Relaxed structures: CH on phosphorene

In the stack, the two sheets are strained by up to about 3% to share a cell.

The stack (C22H22P16), relaxed in r2SCAN+rVV10:
60
Lattice="6.6218 0 0 0.2408 9.1323 0 0 0 21.5801" pbc="T T F"
P 1.742 2.695 7
P 5.053 2.695 6.999
P 3.405 4.154 6.998
P 6.716 4.154 6.999
P 1.862 7.261 6.999
P 5.173 7.261 6.998
P 3.526 8.72 6.999
P 6.837 8.72 6.999
P 0.026 0.408 9.083
P 3.336 0.409 9.083
P 1.69 1.874 9.083
P 5.001 1.875 9.083
P 0.146 4.974 9.083
P 3.458 4.975 9.082
P 1.809 6.44 9.082
P 5.121 6.442 9.082
H 1.724 0.445 11.906
H 5.959 1.277 11.908
H 3.573 2.108 11.906
H 1.187 2.937 11.907
H 5.423 3.766 11.905
H 3.037 4.596 11.909
H 0.651 5.427 11.909
H 4.887 6.258 11.909
H 2.501 7.089 11.907
H 6.737 7.918 11.905
H 4.351 8.747 11.907
C 1.724 0.446 13.014
C 5.96 1.276 13.016
C 3.573 2.106 13.014
C 1.187 2.937 13.014
C 5.423 3.767 13.013
C 3.037 4.597 13.016
C 0.651 5.428 13.016
C 4.887 6.257 13.016
C 2.502 7.088 13.014
C 6.737 7.917 13.012
C 4.351 8.748 13.014
C 0.308 0.17 13.474
C 4.544 1.001 13.475
C 2.158 1.832 13.475
C 6.394 2.662 13.475
C 4.008 3.492 13.474
C 1.621 4.322 13.475
C 5.857 5.152 13.475
C 3.471 5.982 13.476
C 1.086 6.813 13.475
C 5.321 7.643 13.475
C 2.935 8.473 13.474
H 0.308 0.171 14.581
H 4.544 1.001 14.582
H 2.158 1.831 14.581
H 6.394 2.661 14.581
H 4.008 3.491 14.581
H 1.621 4.322 14.582
H 5.858 5.152 14.582
H 3.471 5.982 14.582
H 1.085 6.813 14.581
H 5.321 7.643 14.581
H 2.935 8.473 14.581
